Relaxed point defects in Cu2CdGeSe2S2 (C2)

Each is one defect in a periodic cell, named by the atoms that it adds and removes. Nearby atoms may have rearranged, and its site needn't be the most stable one. Unless it was free, the lattice is the bulk crystal's, which may come from another functional.

S in place of one Ge atom (Cd6Cu12Ge5S13Se12, charge +1, atomic moments summing to 0.8 μB), loosely relaxed in r2SCAN:
48
Lattice="3.4944 -8.4396 5.017 3.4944 8.4396 5.017 -5.103 0 10.0607" pbc="T T T"
S 0.755 1.303 2.042
Cu 1.23 2.811 3.624
Cu 1.187 -2.867 3.651
Se -0.414 -1.211 4.331
Cd 3.511 -5.691 5.043
Cd 3.479 -0.03 5.021
Cd 3.437 5.663 5.046
Se 1.466 -4.104 5.71
Se 1.482 1.561 5.717
Cu -0.242 -0.054 6.412
S 4.062 -1.511 7.027
S -1.991 1.309 7.038
S 4.059 4.135 7.018
S 2.297 -8.162 7.531
Ge 2.22 -2.73 7.531
Ge 2.228 2.908 7.536
S 0.38 -1.507 8.041
S 0.385 4.126 8.048
Cu -1.399 2.814 8.629
Cu -1.386 -2.819 8.661
Cu 4.678 -0.065 8.671
Se 2.96 -4.104 9.358
Se -3.099 -1.259 9.392
Se 2.97 1.572 9.366
Cd 0.904 -5.705 10.006
Cd 0.974 -0.026 10.048
Cd 0.99 5.685 9.995
Se -1.061 -4.078 10.715
Se 4.873 -1.243 10.723
Se -1.038 1.582 10.702
Cu 3.26 -2.878 11.412
Cu -2.653 -0.025 11.454
Cu 3.193 2.81 11.478
S 1.476 4.188 12.04
S 1.495 -1.531 12.056
Ge -0.331 -8.361 12.564
Ge -0.329 -2.769 12.561
Ge -0.328 2.922 12.551
S 3.66 1.315 13.045
S -2.15 -1.529 13.075
S -2.149 4.159 13.072
Cu 1.971 -0.007 13.674
Se 0.395 -4.082 14.412
Se 0.369 1.601 14.424
Se 2.424 -1.253 15.736
Cu 0.72 -2.828 16.464
Cu 0.735 2.813 16.503
S 1.32 1.3 18.09

Se in place of one Cu atom (Cd6Cu11Ge6S12Se13, charge +1), loosely relaxed in r2SCAN:
48
Lattice="3.4944 -8.4396 5.017 3.4944 8.4396 5.017 -5.103 0 10.0607" pbc="T T T"
S 0.299 1.684 2.047
Cu 1.183 -2.875 3.629
Cu 1.153 2.954 3.738
Se -0.457 -1.208 4.276
Cd 3.594 0.082 5.189
Se 1.439 -4.105 5.698
Se 1.483 1.569 5.695
Cu -0.211 -0.032 6.38
S -1.999 1.279 6.929
S 4.065 4.115 7.016
S 4.075 -1.552 7.071
Ge 2.182 -8.319 7.492
Ge 2.214 -2.75 7.519
Ge 2.228 2.89 7.526
S 0.347 -1.545 7.96
S 0.391 4.099 8.071
Cu -1.454 -2.841 8.543
Cu -1.378 2.751 8.502
Cu 4.64 -0.04 8.661
Se -3.043 -1.209 9.254
Se 2.899 -3.998 9.432
Se 2.91 1.514 9.363
Cd 0.912 -5.643 9.972
Cd 0.912 -0.121 9.967
Cd 1.013 5.661 10.018
Se -1.095 -4.055 10.674
Se 5.005 -1.275 10.71
Se -1.173 1.514 10.765
Cu 3.247 2.753 11.41
Cu 3.296 -2.815 11.512
S 1.512 -1.489 12.033
S 1.49 4.085 11.988
Se -2.715 0.255 12.242
Ge -0.199 -2.861 12.524
Ge -0.346 2.938 12.605
S 3.827 1.287 13.025
S -2.169 4.165 13.085
S -1.948 -1.778 13.436
Cu 2.089 -0.028 13.645
Se 0.493 -4.165 14.397
Se 0.454 1.583 14.385
Cd -1.675 -5.598 14.841
Cd -1.493 5.673 15.068
Se 2.403 -1.309 15.652
Cu 0.712 -2.859 16.455
Cu 0.729 2.804 16.472
Ge 3.16 0.028 17.469
S 1.299 1.234 17.994

Se in place of one Ge atom (Cd6Cu12Ge5S12Se13, charge +1, atomic moments summing to 0.8 μB), relaxed in r2SCAN:
48
Lattice="3.4944 -8.4396 5.017 3.4944 8.4396 5.017 -5.103 0 10.0607" pbc="T T T"
S 0.852 1.351 2.003
Cu 1.241 2.829 3.622
Cu 1.205 -2.878 3.659
Se -0.414 -1.276 4.399
Cd 3.448 -0.041 5.018
Cd 3.467 5.649 5.044
Se 1.484 -4.122 5.711
Se 1.471 1.571 5.71
Cu -0.227 -0.045 6.432
S 4.053 -1.515 7.022
S -1.986 1.305 7.041
S 4.059 4.135 7.026
Se 2.234 -8.186 7.531
Ge 2.22 -2.743 7.532
Ge 2.224 2.91 7.533
S 0.386 -1.516 8.049
S 0.383 4.13 8.042
Cu 4.67 -0.043 8.64
Cu -1.4 2.821 8.621
Cu -1.394 -2.811 8.661
Se 2.951 -4.12 9.357
Se -3.091 -1.25 9.393
Se 2.973 1.573 9.359
Cd 0.892 -5.697 10.029
Cd 0.996 -0.04 10.049
Cd 0.968 5.656 10.016
Se -1.071 -4.072 10.717
Se 4.856 -1.283 10.667
Se -0.99 1.596 10.683
Cu 3.237 -2.886 11.408
Cu -2.592 -0.012 11.435
Cu 3.187 2.825 11.448
S 1.497 -1.526 12.068
S 1.474 4.183 12.056
Ge -0.329 -8.361 12.564
Ge -0.329 -2.766 12.562
Ge -0.33 2.919 12.559
S -2.156 -1.528 13.061
S 3.585 1.351 13.063
S -2.14 4.174 13.068
Cu 1.926 -0.007 13.696
Se 0.406 -4.071 14.41
Se 0.327 1.602 14.443
Cd -1.56 -5.69 15.096
Se 2.422 -1.25 15.738
Cu 0.723 -2.817 16.466
Cu 0.735 2.816 16.509
S 1.326 1.304 18.09

Cu in place of one S atom (Cd6Cu13Ge6S11Se12, charge +1), relaxed in r2SCAN:
48
Lattice="3.4944 -8.4396 5.017 3.4944 8.4396 5.017 -5.103 0 10.0607" pbc="T T T"
Cu 0.926 1.349 2.191
Cu 1.119 -2.842 3.625
Cu 1.318 3.111 3.941
Se -0.528 -1.211 4.268
Cd 3.497 -0.037 5.021
Cd 3.496 -5.749 5.136
Cd 3.408 5.591 5.052
Se 1.492 -4.098 5.681
Se 1.443 1.522 5.689
Cu -0.308 -0.064 6.369
S 4.049 -1.496 7.038
S 4.049 4.098 7.028
S -2.002 1.309 7.066
Ge 2.343 -8.203 7.43
Ge 2.2 -2.717 7.5
Ge 2.205 2.891 7.538
S 0.349 -1.504 8
S 0.373 4.139 8.037
Cu -1.404 2.856 8.619
Cu -1.382 -2.84 8.66
Cu 4.655 -0.037 8.679
Se 2.863 -4.06 9.372
Se -3.144 -1.309 9.358
Se 2.919 1.533 9.365
Cd 0.877 -5.714 10.034
Cd 0.908 -0.058 10.042
Cd 0.976 5.644 10.037
Se -1.098 -4.093 10.725
Se 4.951 -1.238 10.749
Se -1.109 1.617 10.704
Cu -2.423 -0.189 11.312
Cu 3.245 -2.846 11.439
Cu 3.256 2.783 11.429
S 1.508 4.133 12.046
S 1.484 -1.524 12.065
Ge -0.358 -8.339 12.564
Ge -0.349 -2.77 12.562
Ge -0.316 2.912 12.581
S 3.884 1.299 13.013
S -2.168 4.182 12.985
S -2.199 -1.526 13.073
Cu 2.104 -0.001 13.615
Se 0.357 -4.089 14.425
Se 0.397 1.549 14.397
Se 2.44 -1.212 15.706
Cu 0.729 -2.747 16.406
Cu 0.703 2.761 16.491
S 1.302 1.306 18.127

Cu in place of one S atom (Cd6Cu13Ge6S11Se12, charge -1), loosely relaxed in r2SCAN:
48
Lattice="3.4944 -8.4396 5.017 3.4944 8.4396 5.017 -5.103 0 10.0607" pbc="T T T"
Cu 0.602 0.622 2.97
Cu 1.384 2.839 3.464
Cu 1.203 -2.842 3.69
Se -0.507 -1.153 4.157
Cd 3.433 -0.002 4.958
Cd 3.509 5.709 5.078
Se 1.705 -4.221 5.649
Se 1.423 1.614 5.601
Cd 3.969 -6.126 5.897
Cu -0.288 -0.064 6.313
S 4.037 -1.478 6.957
S -1.985 1.332 7.017
S 4.064 4.167 7.038
Ge 2.221 -2.771 7.444
Ge 2.216 2.928 7.496
S 0.409 -1.49 7.969
S 0.373 4.163 8.034
Cu 4.711 -0.002 8.567
Cu -1.418 2.872 8.611
Cu -1.379 -2.734 8.7
Se 2.939 -4.208 9.236
Se 2.999 1.588 9.324
Se -3.073 -1.126 9.462
Cd 0.877 -5.737 9.947
Cd 1.057 -0.067 10.016
Cd 0.97 5.732 9.975
Se 4.78 -1.396 10.579
Se -1.088 -4.102 10.704
Se -0.902 1.624 10.678
Cu 3.14 -2.999 11.34
Cu 3.274 2.901 11.387
Cu -2.678 0.26 11.477
S 1.46 -1.587 12.046
Ge 5.44 0.422 12.03
S 1.549 4.268 12.041
Ge -0.252 2.981 12.547
Ge -0.36 -8.283 12.596
Ge -0.384 -2.791 12.574
S -2.196 -1.446 12.978
S 3.566 1.293 12.999
S -2.053 4.264 13.041
Cu 1.898 -0.075 13.673
Se 0.296 -4.15 14.422
Se 0.344 1.632 14.445
Se 2.412 -1.213 15.763
Cu 0.694 -2.809 16.389
Cu 0.738 2.788 16.634
S 1.399 1.389 18.296

Cu in place of one S atom (Cd6Cu13Ge6S11Se12, charge -3), loosely relaxed in r2SCAN:
48
Lattice="3.4944 -8.4396 5.017 3.4944 8.4396 5.017 -5.103 0 10.0607" pbc="T T T"
Cu 0.736 1.213 2.655
Cu 1.248 -2.794 3.74
Cu 1.425 3.344 3.756
Se -0.753 -1.573 4.405
Se 1.163 1.32 4.936
Cd 3.35 -0.042 4.97
Cd 3.526 5.621 5.219
Se 1.729 -4.188 5.694
Cu -0.38 -0.095 6.255
S 4.012 -1.397 7.036
S -2 1.292 7.058
S 4.133 4.159 7.138
Ge 2.245 2.673 7.368
Ge 2.198 -2.712 7.466
Ge 2.228 -8.347 7.611
S 0.391 -1.419 7.978
S 0.314 4.058 7.961
Cu -1.49 2.872 8.62
Cu -1.351 -2.735 8.66
Cu 4.686 0.022 8.716
Se 2.89 -4.009 9.359
Se -3.1 -1.222 9.37
Se 3.082 1.641 9.52
Cd 0.956 -5.736 10.001
Cd 1.143 0.014 9.994
Cd 0.764 5.348 10.033
Se -1.037 -4.076 10.673
Se 4.941 -1.31 10.738
Se -0.883 1.64 10.657
Cu -2.708 0.234 11.245
Cu 3.218 -2.826 11.465
Cu 3.395 2.91 11.54
S 1.446 -1.487 12.036
S 1.553 4.134 12.134
Ge -0.408 -2.697 12.519
Ge -0.3 2.926 12.592
S -2.235 -1.39 12.897
S -1.985 4.41 12.99
S 3.731 1.263 13.105
Cu 1.961 -0.013 13.666
Se 0.237 -4.061 14.361
Se 0.293 1.567 14.472
Cd -1.126 -6.252 15.462
Se 2.395 -1.26 15.687
Cu 0.589 -2.733 16.333
Cu 0.733 2.824 16.522
Ge 3.117 0.072 17.534
S 1.352 1.331 18.116

Cu in place of one S atom (Cd6Cu13Ge6S11Se12, charge -2, atomic moments summing to 0.8 μB), relaxed in r2SCAN:
48
Lattice="3.4944 -8.4396 5.017 3.4944 8.4396 5.017 -5.103 0 10.0607" pbc="T T T"
Ge -1.224 0.071 2.618
Cu 0.762 1.244 2.676
Cu 1.253 -2.804 3.741
Cu 1.412 3.364 3.822
Se -0.733 -1.571 4.399
Cd 3.351 -0.031 4.963
Se 1.114 1.325 4.985
Cd 3.527 5.62 5.195
Se 1.723 -4.191 5.69
Cu -0.426 -0.124 6.281
S 4.015 -1.395 7.03
S -2.016 1.306 7.063
S 4.133 4.161 7.129
Ge 2.252 2.724 7.335
Ge 2.204 -2.705 7.458
S 0.333 4.045 7.949
S 0.381 -1.438 7.975
Cu -1.48 2.88 8.627
Cu -1.353 -2.764 8.651
Cu 4.678 0.03 8.716
Se -3.103 -1.238 9.344
Se 2.882 -3.965 9.38
Se 3.026 1.63 9.451
Cd 0.962 -5.711 10.009
Cd 1.083 0.007 10.002
Cd 0.773 5.345 10.028
Se -1.036 -4.075 10.678
Se -0.944 1.637 10.677
Se 4.97 -1.267 10.76
Cu -2.736 0.179 11.232
Cu 3.25 -2.797 11.496
Cu 3.4 2.86 11.498
S 1.46 -1.48 12.05
S 1.567 4.11 12.114
Ge -0.391 -2.709 12.526
Ge -0.298 2.926 12.591
S -2.228 -1.411 12.905
S -2.009 4.389 12.982
S 3.799 1.261 13.09
Cu 1.995 0.01 13.663
Se 0.245 -4.068 14.373
Se 0.31 1.571 14.467
Cd -1.169 -6.241 15.455
Se 2.415 -1.259 15.676
Cu 0.605 -2.719 16.331
Cu 0.735 2.822 16.524
Ge 3.113 0.073 17.523
S 1.352 1.327 18.119

Cu in place of one Se atom (Cd6Cu13Ge6S12Se11, charge +1), relaxed in r2SCAN:
48
Lattice="3.4944 -8.4396 5.017 3.4944 8.4396 5.017 -5.103 0 10.0607" pbc="T T T"
S 0.501 1.302 1.96
Cu 1.193 -2.809 3.631
Cu 1.317 2.599 3.59
Se -0.55 -1.273 4.352
Cd 3.436 -5.601 4.972
Cd 3.441 -0.071 5.028
Se 1.482 -4.035 5.739
Se 1.397 1.57 5.703
Cu -0.263 -0.083 6.463
S -1.977 1.314 7.028
S 4.101 4.154 7.02
S 4.017 -1.53 7.058
Ge 2.176 -8.384 7.537
Ge 2.255 2.935 7.506
Ge 2.263 -2.875 7.714
S 0.407 -1.552 8.049
S 0.362 4.113 7.994
Cu 4.632 0.036 8.549
Cu -1.386 -2.822 8.654
Cu -1.405 2.792 8.652
Se -3.096 -1.247 9.355
Se 2.944 1.601 9.35
Cu 3.27 -4.052 9.507
Cd 1.133 -5.582 10.009
Cd 0.912 0.007 9.979
Cd 0.922 5.586 10.06
Se 4.942 -1.242 10.637
Se -0.968 -4.093 10.685
Se -1.107 1.56 10.713
Cu -2.824 0.003 11.423
Cu 3.269 2.839 11.455
Cu 3.318 -2.677 11.653
S 1.478 -1.443 12.034
S 1.47 4.121 12.076
Ge -0.347 -8.346 12.534
Ge -0.328 -2.732 12.547
Ge -0.362 2.876 12.563
S -2.171 -1.501 13.015
S 3.879 1.346 13.067
S -2.236 4.133 13.056
Cu 2.118 0.014 13.675
Se 0.403 -4.064 14.382
Se 0.361 1.543 14.412
Cd -1.595 5.612 15.063
Se 2.401 -1.264 15.731
Cu 0.666 -2.812 16.447
Cu 0.769 2.829 16.435
S 1.32 1.328 18.055

Cu in place of one Se atom (Cd6Cu13Ge6S12Se11, charge -1), loosely relaxed in r2SCAN:
48
Lattice="3.4944 -8.4396 5.017 3.4944 8.4396 5.017 -5.103 0 10.0607" pbc="T T T"
S 0.473 1.3 1.939
Cu 1.142 -2.824 3.543
Cu 1.285 2.553 3.609
Se -0.535 -1.239 4.303
Cd 3.389 -5.582 4.978
Cd 3.383 5.621 5.005
Se 1.389 -4.036 5.602
Se 1.402 1.521 5.734
Cu -0.299 -0.11 6.457
S 4.052 -1.384 6.875
S 4.043 4.11 6.966
S -2.004 1.28 7.073
Ge 2.364 -2.865 7.535
Ge 2.215 2.893 7.547
S 0.415 -1.59 8.007
S 0.412 4.111 8.173
Cu 4.628 -0.034 8.584
Cu -1.36 -2.862 8.706
Cu -1.41 2.79 8.666
Cu 3.505 -3.846 9.308
Se -3.137 -1.312 9.381
Se 2.946 1.541 9.377
Cd 0.919 -0.091 9.969
Cd 1.007 5.631 10.138
Cd 1.614 -5.099 10.407
Se -0.969 -4.145 10.732
Se 4.794 -1.324 10.681
Se -1.081 1.543 10.727
Cu -2.835 0.022 11.397
Cu 3.134 -3.004 11.51
Cu 3.277 2.782 11.479
S 1.493 -1.484 12.078
S 1.479 4.103 12.114
Ge -0.362 -2.72 12.537
Ge 5.582 0.096 12.545
Ge -0.342 -8.365 12.559
Ge -0.382 2.899 12.574
S -2.211 -1.497 12.99
S -2.329 4.131 13.042
S 3.937 1.458 13.198
Cu 2.192 0.046 13.645
Se 0.373 -4.063 14.385
Se 0.383 1.552 14.386
Cd -1.672 0.022 14.984
Se 2.436 -1.255 15.72
Cu 0.655 -2.785 16.43
Cu 0.733 2.779 16.453
S 1.317 1.294 18.087

Cu in place of one Se atom (Cd6Cu13Ge6S12Se11, charge -3), loosely relaxed in r2SCAN:
48
Lattice="3.4944 -8.4396 5.017 3.4944 8.4396 5.017 -5.103 0 10.0607" pbc="T T T"
S 0.545 1.227 1.916
S 2.012 4.451 3.199
Cu 1.189 -2.841 3.536
Cu 1.165 2.455 3.652
Se -0.506 -1.266 4.302
Cd 3.437 5.542 4.934
Se 1.561 -4.023 5.601
Se 1.412 1.501 5.767
Cu -0.365 -0.056 6.408
S 3.937 -1.224 6.795
S 4.09 4.088 6.949
S -2.055 1.337 7.008
Ge 2.24 2.902 7.544
Ge 2.319 -2.732 7.596
S 0.376 -1.464 7.987
S 0.428 4.109 8.164
Cu 4.634 -0.051 8.594
Cu -1.273 -2.881 8.692
Cu -1.37 2.727 8.686
Cu 3.569 -3.758 9.275
Se -3.1 -1.347 9.355
Se 2.986 1.551 9.373
Cd 0.898 -0.014 9.983
Cd 1.079 5.576 10.195
Cd 1.639 -5.008 10.296
Se -0.975 -4.136 10.742
Se 4.837 -1.361 10.679
Se -1.002 1.593 10.777
Cu -2.72 0.004 11.36
Cu 3.115 -3.001 11.521
Cu 3.492 2.728 11.452
S 1.517 -1.458 12.069
S 1.788 4.079 12.052
Ge -0.325 -8.387 12.547
Ge -0.324 -2.711 12.53
Ge 5.628 0.056 12.511
Ge -0.345 3.262 12.634
S -2.172 -1.492 12.989
S 3.998 1.417 13.196
Cu 2.252 0.027 13.682
Se 0.514 1.588 14.318
Se 0.461 -4.026 14.387
Cd -1.583 0.185 14.854
Cd -1.566 -5.601 15.058
Se 2.447 -1.335 15.75
Cu 0.487 -2.711 16.407
Cu 0.767 2.714 16.429
S 1.343 1.277 18.113

Cu in place of one Se atom (Cd6Cu13Ge6S12Se11, charge -2, atomic moments summing to 0.8 μB), loosely relaxed in r2SCAN:
48
Lattice="3.4944 -8.4396 5.017 3.4944 8.4396 5.017 -5.103 0 10.0607" pbc="T T T"
S 0.522 1.194 1.901
S 2.006 4.455 3.169
Cu 1.206 -2.85 3.556
Cu 1.199 2.425 3.602
Se -0.509 -1.283 4.314
Cd 3.427 5.561 4.934
Se 1.569 -4.017 5.656
Se 1.388 1.518 5.746
Cu -0.324 -0.092 6.438
S 3.949 -1.23 6.841
S -2.013 1.321 7.009
S 4.091 4.105 6.959
Ge 2.24 2.912 7.529
Ge 2.336 -2.713 7.588
S 0.417 -1.492 8.033
S 0.404 4.116 8.106
Cu 4.648 -0.009 8.604
Cu -1.274 -2.885 8.684
Cu -1.371 2.734 8.682
Cu 3.549 -3.829 9.237
Se -3.093 -1.348 9.347
Se 2.992 1.588 9.374
Cd 0.917 0.014 10.012
Cd 1.58 -5.06 10.249
Cd 1.045 5.561 10.165
Se -0.961 -4.131 10.744
Se 4.843 -1.328 10.681
Se -1.02 1.588 10.772
Cu -2.729 -0.009 11.364
Cu 3.1 -2.98 11.488
Cu 3.479 2.738 11.478
S 1.753 4.083 12.043
S 1.515 -1.452 12.077
Ge -0.313 -8.376 12.544
Ge -0.322 -2.711 12.544
Ge 5.625 0.038 12.536
Ge -0.367 3.22 12.636
S -2.168 -1.493 13.004
S 4.006 1.413 13.206
Cu 2.243 0.045 13.682
Se 0.496 1.583 14.34
Se 0.459 -4.032 14.392
Cd -1.6 0.175 14.875
Cd -1.568 -5.603 15.057
Se 2.455 -1.311 15.74
Cu 0.53 -2.675 16.389
Cu 0.77 2.741 16.433
S 1.357 1.294 18.105

Cu in place of one Cd atom (Cd5Cu13Ge6S12Se12, charge -1), relaxed in r2SCAN:
48
Lattice="3.4944 -8.4396 5.017 3.4944 8.4396 5.017 -5.103 0 10.0607" pbc="T T T"
S 0.524 1.422 1.862
Cu 1.164 2.796 3.554
Cu 1.208 -2.854 3.674
Se -0.506 -1.237 4.321
Se 1.645 -4.19 5.643
Se 1.471 1.568 5.666
Cu -0.239 -0.023 6.413
S 4.072 -1.488 7.04
S 4.048 4.134 7.044
S -1.99 1.317 7.06
Ge 2.268 -8.308 7.48
Ge 2.238 -2.776 7.464
Ge 2.203 2.899 7.528
S 0.399 -1.533 7.997
S 0.356 4.126 8.054
Cu 4.72 0.026 8.63
Cu -1.37 -2.836 8.66
Cu -1.44 2.832 8.687
Se 2.964 -4.064 9.354
Se -3.078 -1.251 9.387
Se 2.942 1.543 9.358
Cd 0.95 -5.653 10.046
Cd 0.948 -0.077 10.048
Cd 0.947 5.65 10.047
Se -1.068 -4.07 10.74
Se 4.977 -1.256 10.704
Se -1.045 1.54 10.737
Cu 3.262 -2.84 11.439
Cu 3.326 2.827 11.41
Cu -2.832 0.023 11.46
S 1.537 4.132 12.044
S 1.499 -1.53 12.103
Ge -0.371 -8.304 12.609
Ge -0.342 -2.775 12.624
Ge -0.307 2.9 12.562
S 3.888 1.315 13.035
S -2.174 -1.485 13.052
S -2.15 4.131 13.055
Cu 2.135 -0.018 13.686
Se 0.248 -4.185 14.449
Se 0.428 1.574 14.426
Cu -1.604 -5.723 15.078
Cd -1.601 -0.025 15.077
Cd -1.601 5.607 15.078
Se 2.403 -1.24 15.776
Cu 0.684 -2.865 16.422
Cu 0.723 2.79 16.542
S 1.371 1.419 18.234

Cu in place of one Ge atom (Cd6Cu13Ge5S12Se12, charge -3), relaxed in r2SCAN:
48
Lattice="3.4944 -8.4396 5.017 3.4944 8.4396 5.017 -5.103 0 10.0607" pbc="T T T"
S 0.649 1.301 2.058
Cu 1.196 2.824 3.601
Cu 1.111 -2.789 3.662
Se -0.537 -1.206 4.327
Cd 3.377 -0.037 4.994
Cd 3.39 5.691 5.049
Cd 3.537 -5.767 5.156
Se 1.508 -4.101 5.69
Se 1.429 1.586 5.704
Cu -0.251 -0.077 6.399
S 4.031 -1.499 6.997
S -1.982 1.317 7.041
S 4.077 4.151 7.029
Cu 2.217 -8.219 7.531
Ge 2.219 -2.765 7.532
Ge 2.223 2.923 7.531
S 0.369 4.149 8.043
S 0.409 -1.498 8.071
Cu -1.373 -2.821 8.665
Cu 4.68 -0.072 8.668
Cu -1.374 2.801 8.659
Se 2.93 -4.1 9.376
Se -3.076 -1.247 9.387
Se 3.01 1.59 9.365
Cd 0.898 -5.761 9.91
Cd 1.056 5.69 10.021
Cd 1.063 -0.037 10.076
Se -1.048 -4.093 10.723
Se 4.979 -1.212 10.736
Se -0.979 1.542 10.713
Cu 3.328 -2.799 11.406
Cu -2.749 0.001 11.462
Cu 3.249 2.822 11.468
S 1.527 -1.53 12.092
S 1.478 4.162 12.06
Ge -0.33 -8.35 12.562
Ge -0.33 -2.741 12.563
Ge -0.331 2.915 12.562
S -2.187 -1.529 13.038
S 3.791 1.299 13.011
S -2.139 4.162 13.071
Cu 2.087 -0.001 13.668
Se 0.382 -4.093 14.404
Se 0.317 1.541 14.412
Se 2.415 -1.253 15.742
Cu 0.705 -2.828 16.46
Cu 0.706 2.791 16.464
S 1.32 1.313 18.086

Cu in place of one Ge atom (Cd6Cu13Ge5S12Se12, charge -2, atomic moments summing to 0.9 μB), relaxed in r2SCAN:
48
Lattice="3.4944 -8.4396 5.017 3.4944 8.4396 5.017 -5.103 0 10.0607" pbc="T T T"
S 0.66 1.267 2.033
Cu 1.197 2.774 3.608
Cu 1.107 -2.786 3.668
Se -0.514 -1.166 4.35
Cd 3.377 -0.036 4.983
Cd 3.379 5.707 5.03
Cd 3.521 -5.765 5.126
Se 1.485 -4.099 5.696
Se 1.433 1.584 5.726
Cu -0.238 -0.075 6.44
S 4.029 -1.504 6.981
S 4.057 4.175 7.019
S -1.978 1.322 7.058
Cu 2.22 -8.202 7.531
Ge 2.22 -2.756 7.531
Ge 2.223 2.937 7.533
S 0.412 -1.505 8.09
S 0.39 4.173 8.051
Cu 4.673 -0.07 8.631
Cu -1.378 -2.829 8.661
Cu -1.355 2.827 8.658
Se 3.008 1.588 9.346
Se 2.949 -4.096 9.368
Se -3.083 -1.258 9.376
Cd 0.916 -5.763 9.939
Cd 1.063 5.71 10.037
Cd 1.064 -0.035 10.087
Se -1.044 -4.1 10.717
Se 4.957 -1.174 10.716
Se -0.973 1.552 10.708
Cu 3.331 -2.793 11.399
Cu -2.717 -0.004 11.438
Cu 3.249 2.774 11.471
S 1.522 -1.538 12.101
S 1.502 4.143 12.057
Ge -0.331 -8.343 12.561
Ge -0.331 -2.756 12.561
Ge -0.331 2.917 12.561
S -2.182 -1.536 13.028
S 3.78 1.258 13.039
S -2.161 4.143 13.071
Cu 2.048 -0.003 13.691
Se 0.377 -4.099 14.408
Se 0.309 1.553 14.415
Se 2.421 -1.264 15.751
Cu 0.708 -2.836 16.462
Cu 0.688 2.818 16.464
S 1.314 1.319 18.07

Cd in place of one S atom (Cd7Cu12Ge6S11Se12, charge +2), relaxed in r2SCAN:
48
Lattice="3.4944 -8.4396 5.017 3.4944 8.4396 5.017 -5.103 0 10.0607" pbc="T T T"
Cd 1.06 1.518 2.081
Cu 1.112 -2.836 3.637
Cu 1.395 3.209 4.115
Se -0.539 -1.234 4.321
Cd 3.499 -0.067 5.069
Cd 3.425 5.567 5.107
Se 1.398 -4.087 5.722
Se 1.466 1.51 5.743
Cu -0.288 -0.065 6.401
S 4.051 -1.527 7.077
S -1.994 1.28 7.095
S 4.042 4.073 7.078
Ge 2.217 -8.317 7.493
Ge 2.206 -2.74 7.538
Ge 2.21 2.855 7.603
S 0.36 -1.521 8.024
S 0.385 4.115 8.084
Cu -1.392 2.831 8.621
Cu -1.362 -2.857 8.694
Cu 4.638 -0.077 8.724
Se 2.854 -4.096 9.408
Se -3.139 -1.348 9.396
Se 2.94 1.51 9.426
Cd 0.873 -5.749 10.081
Cd 0.934 -0.096 10.061
Cd 0.981 5.599 10.092
Se -1.079 1.607 10.713
Se -1.097 -4.117 10.755
Se 4.913 -1.311 10.765
Cu -2.262 -0.295 11.301
Cu 3.221 -2.899 11.489
Cu 3.222 2.736 11.496
S 1.499 -1.532 12.104
S 1.506 4.11 12.104
Ge -0.332 -8.381 12.594
Ge -0.323 -2.787 12.574
Ge -0.305 2.883 12.621
S -2.146 4.183 13.007
S -2.168 -1.561 13.116
S 3.833 1.265 13.073
Cu 2.064 -0.024 13.687
Se 0.406 -4.09 14.442
Se 0.385 1.533 14.447
Cd -1.755 -5.502 14.843
Se 2.453 -1.249 15.743
Cu 0.726 -2.755 16.431
Cu 0.696 2.756 16.526
S 1.277 1.227 18.099

Cd in place of one S atom (Cd7Cu12Ge6S11Se12, charge -2), loosely relaxed in r2SCAN:
48
Lattice="3.4944 -8.4396 5.017 3.4944 8.4396 5.017 -5.103 0 10.0607" pbc="T T T"
Cd 0.98 1.383 2.251
Ge -1.273 0.017 2.563
Cu 1.111 -2.796 3.65
Cu 1.425 3.449 3.908
Se -0.796 -1.544 4.404
Se 1.234 1.334 4.913
Cd 3.413 -0.054 5
Cd 3.469 5.582 5.253
Se 1.54 -4.079 5.686
Cu -0.36 -0.059 6.221
S 4.011 -1.419 7.058
S -1.984 1.293 7.087
S 4.093 4.077 7.122
Ge 2.177 2.628 7.41
Ge 2.173 -2.687 7.492
S 0.365 -1.393 7.972
S 0.327 4.07 8.006
Cu -1.47 2.871 8.608
Cu -1.351 -2.735 8.679
Cu 4.652 0.013 8.726
Se 2.84 -4.005 9.386
Se -3.142 -1.272 9.386
Se 3.062 1.623 9.543
Cd 0.947 -5.772 10.022
Cd 1.106 0.013 10.004
Cd 0.751 5.364 10.082
Se -1.016 -4.085 10.68
Se 4.893 -1.339 10.729
Se -0.922 1.664 10.67
Cu -2.204 -0.169 11.239
Cu 3.192 -2.843 11.508
Cu 3.334 2.869 11.563
S 1.46 -1.462 12.049
S 1.539 4.129 12.162
Ge -0.335 -2.739 12.523
Ge -0.364 -8.348 12.554
Ge -0.301 2.923 12.631
S -2.199 -1.527 13.001
S -1.986 4.406 13.012
S 3.786 1.247 13.097
Cu 2.024 -0.019 13.686
Se 0.332 -4.022 14.379
Se 0.336 1.548 14.468
Cd -1.509 -5.807 15.19
Se 2.41 -1.237 15.724
Cu 0.622 -2.711 16.38
Cu 0.739 2.827 16.487
S 1.304 1.308 18.068

Cd in place of one S atom (Cd7Cu12Ge6S11Se12, charge -4), relaxed in r2SCAN:
48
Lattice="3.4944 -8.4396 5.017 3.4944 8.4396 5.017 -5.103 0 10.0607" pbc="T T T"
Cd 0.859 1.193 2.38
Cu 0.89 -2.682 3.685
Cu 1.368 3.418 3.742
Se -1.067 -1.583 4.486
Cd 3.074 0.041 4.982
Se 0.888 1.523 5.071
Cd 3.61 5.589 5.328
Se 1.594 -4.021 5.644
Cu -0.438 -0.182 6.289
S 4.009 -1.378 6.969
S -2.017 1.247 7.076
S 4.214 4.089 7.203
Ge 2.482 2.457 7.346
Ge 2.19 -2.644 7.472
S 0.561 3.858 7.878
S 0.404 -1.374 8.027
Cu -1.25 2.732 8.558
Cu -1.243 -2.832 8.7
Cu 4.703 -0.023 8.703
Se 2.842 -3.963 9.331
Se -3.052 -1.32 9.331
Se 3.14 1.589 9.597
Cd 0.534 5.164 10.021
Cd 0.942 -5.724 10.054
Cd 1.307 -0.159 10.166
Se 4.979 -1.396 10.717
Se -0.685 1.594 10.679
Se -0.923 -4.051 10.777
Cu -2.279 0.019 11.078
Cu 3.334 -2.97 11.527
Cu 3.41 2.899 11.58
S 1.63 -1.617 12.16
S 1.547 4.108 12.151
Ge -0.379 -8.381 12.569
Ge 5.586 -0.006 12.663
Ge -0.259 2.86 12.689
Ge -0.454 -2.586 12.837
S -2.911 -1.008 12.911
S -1.93 4.371 13.105
S 3.702 1.255 13.159
Cu 1.944 -0.041 13.745
Se 0.638 -4.172 14.436
Se 0.22 1.474 14.566
Cd -1.3 -5.734 15.352
Se 2.343 -1.284 15.774
Cu 0.573 -2.827 16.432
Cu 0.862 2.835 16.528
S 1.363 1.332 18.163
